Relaxed crystal structures

Sc10V4O25 (I-4), relaxed in r2SCAN+U:
{"group": "I-4", "cell": {"a": 7.726, "c": 14.398}, "sites": [["Sc", "4e", 0, 0, 0.3076], ["Sc", "8g", 0.0575, 0.2969, 0.5103], ["Sc", "8g", 0.1333, 0.3162, 0.1731], ["V", "8g", 0.068, 0.2702, 0.8498], ["O", "2c", 0, 0.5, 0.25], ["O", "4f", 0, 0.5, 0.0732], ["O", "4f", 0, 0.5, 0.6208], ["O", "8g", 0.0774, 0.8135, 0.9235], ["O", "8g", 0.09, 0.8143, 0.2108], ["O", "8g", 0.0907, 0.7556, 0.7513], ["O", "8g", 0.1, 0.8378, 0.4058], ["O", "8g", 0.188, 0.7496, 0.5747]]}

Sc11V4O25 (P1), relaxed in r2SCAN+U:
{"group": "P1", "cell": {"a": 7.766, "b": 7.738, "c": 9.071, "alpha": 64.96, "beta": 65.35, "gamma": 89.81}, "sites": [["Sc", "1a", 0, 0, 0], ["Sc", "1a", 0.0053, 0.4592, 0.7267], ["Sc", "1a", 0.1366, 0.8826, 0.3549], ["Sc", "1a", 0.1656, 0.3414, 0.0414], ["Sc", "1a", 0.2784, 0.8093, 0.7318], ["Sc", "1a", 0.5321, 0.7525, 0.3609], ["Sc", "1a", 0.6088, 0.5751, 0.7405], ["Sc", "1a", 0.7486, 0.0892, 0.408], ["Sc", "1a", 0.8005, 0.6027, 0.0437], ["Sc", "1a", 0.8655, 0.4887, 0.4115], ["Sc", "1a", 0.3044, 0.31, 0.3838], ["V", "1a", 0.3806, 0.7496, 0.0625], ["V", "1a", 0.4313, 0.2207, 0.7127], ["V", "1a", 0.5697, 0.1758, 0.0615], ["V", "1a", 0.8553, 0.039, 0.7164], ["O", "1a", 0.0175, 0.9123, 0.8052], ["O", "1a", 0.0034, 0.0547, 0.2004], ["O", "1a", 0.061, 0.5582, 0.8875], ["O", "1a", 0.0412, 0.3175, 0.5469], ["O", "1a", 0.1484, 0.669, 0.2378], ["O", "1a", 0.1824, 0.2787, 0.8169], ["O", "1a", 0.2452, 0.7297, 0.5323], ["O", "1a", 0.2999, 0.9488, 0.8947], ["O", "1a", 0.3027, 0.1996, 0.2252], ["O", "1a", 0.3598, 0.6033, 0.9354], ["O", "1a", 0.4166, 0.1468, 0.5466], ["O", "1a", 0.4302, 0.9148, 0.157], ["O", "1a", 0.466, 0.279, 0.8875], ["O", "1a", 0.4913, 0.5639, 0.2238], ["O", "1a", 0.5633, 0.4907, 0.548], ["O", "1a", 0.5639, 0.8205, 0.5655], ["O", "1a", 0.6377, 0.0767, 0.2365], ["O", "1a", 0.6643, 0.835, 0.8765], ["O", "1a", 0.6979, 0.1832, 0.6188], ["O", "1a", 0.7164, 0.4483, 0.9325], ["O", "1a", 0.815, 0.7381, 0.1951], ["O", "1a", 0.8148, 0.1485, 0.8882], ["O", "1a", 0.8855, 0.3762, 0.2372], ["O", "1a", 0.8916, 0.6319, 0.556], ["O", "1a", 0.9497, 0.9957, 0.5274]]}

Sc4V2O11 (P-1), relaxed in r2SCAN+U:
{"group": "P-1", "cell": {"a": 6.766, "b": 6.84, "c": 5.285, "alpha": 106.29, "beta": 98.64, "gamma": 108.37}, "sites": [["Sc", "2i", 0.7574, 0.0388, 0.1023], ["Sc", "2i", 0.3832, 0.7474, 0.3441], ["V", "2i", 0.1774, 0.3871, 0.6707], ["O", "1a", 0, 0, 0], ["O", "2i", 0.4678, 0.0422, 0.265], ["O", "2i", 0.2746, 0.4545, 0.4231], ["O", "2i", 0.9055, 0.224, 0.5385], ["O", "2i", 0.3353, 0.2578, 0.7905], ["O", "2i", 0.2088, 0.6274, 0.9227]]}

ScV3O9 (C2/m), relaxed in r2SCAN+U:
{"group": "C2/m", "cell": {"a": 9.347, "b": 10.524, "c": 6.792, "beta": 112.84}, "sites": [["Sc", "4g", 0, 0.3406, 0], ["V", "4i", 0.1805, 0, 0.6325], ["V", "8j", 0.1935, 0.3316, 0.6546], ["O", "4i", 0.0354, 0, 0.7035], ["O", "8j", 0.0324, 0.3355, 0.7117], ["O", "4i", 0.3483, 0, 0.8716], ["O", "8j", 0.3364, 0.3073, 0.8858], ["O", "4i", 0.2943, 0, 0.4072], ["O", "8j", 0.3128, 0.3343, 0.4511]]}

ScV5O14 (P4/n), relaxed in r2SCAN+U:
{"group": "P4/n", "origin": 2, "cell": {"a": 6.441, "c": 13.244}, "sites": [["V", "2a", 0.25, 0.75, 0], ["V", "4f", 0.25, 0.75, 0.3224], ["V", "2c", 0.25, 0.25, 0.1063], ["V", "2c", 0.25, 0.25, 0.7135], ["Sc", "2c", 0.25, 0.25, 0.433], ["O", "2c", 0.25, 0.25, 0.2253], ["O", "2c", 0.25, 0.25, 0.5904], ["O", "8g", 0.9694, 0.2818, 0.071], ["O", "8g", 0.9495, 0.3019, 0.3982], ["O", "8g", 0.975, 0.2969, 0.749]]}

ScV3O9 (P-1), relaxed in r2SCAN+U:
{"group": "P-1", "cell": {"a": 7.044, "b": 7.023, "c": 7.578, "alpha": 83.34, "beta": 124.81, "gamma": 96.83}, "sites": [["Sc", "2i", 0.6609, 0.3412, 0.006], ["V", "2i", 0.0558, 0.2954, 0.6429], ["V", "2i", 0.7527, 0.6388, 0.6591], ["V", "2i", 0.4046, 0.9831, 0.6434], ["O", "2i", 0.9473, 0.1254, 0.7236], ["O", "2i", 0.6029, 0.4678, 0.7177], ["O", "2i", 0.2623, 0.7943, 0.6968], ["O", "2i", 0.3108, 0.3861, 0.8804], ["O", "2i", 0.992, 0.6896, 0.891], ["O", "2i", 0.6005, 0.0671, 0.8785], ["O", "2i", 0.124, 0.5064, 0.4329], ["O", "2i", 0.8019, 0.8266, 0.4529], ["O", "2i", 0.437, 0.1549, 0.4252]]}

V2O5 (P4122), relaxed in r2SCAN+U:
{"group": "P4_122", "cell": {"a": 5.234, "c": 17.862}, "sites": [["V", "4a", 0, 0.4268, 0], ["V", "4c", 0.5106, 0.4894, 0.125], ["O", "4a", 0, 0.1277, 0], ["O", "8d", 0.2812, 0.5211, 0.0579], ["O", "8d", 0.8033, 0.5146, 0.0841]]}

Sc2VO5 (P21/m), relaxed in r2SCAN+U:
{"group": "P2_1/m", "cell": {"a": 3.885, "b": 9.995, "c": 5.477, "beta": 110.86}, "sites": [["Sc", "4f", 0.1384, 0.5633, 0.2826], ["V", "2e", 0.2333, 0.25, 0.3542], ["O", "2e", 0.7218, 0.25, 0.4576], ["O", "4f", 0.0535, 0.1205, 0.0973], ["O", "4f", 0.2997, 0.0869, 0.5969]]}
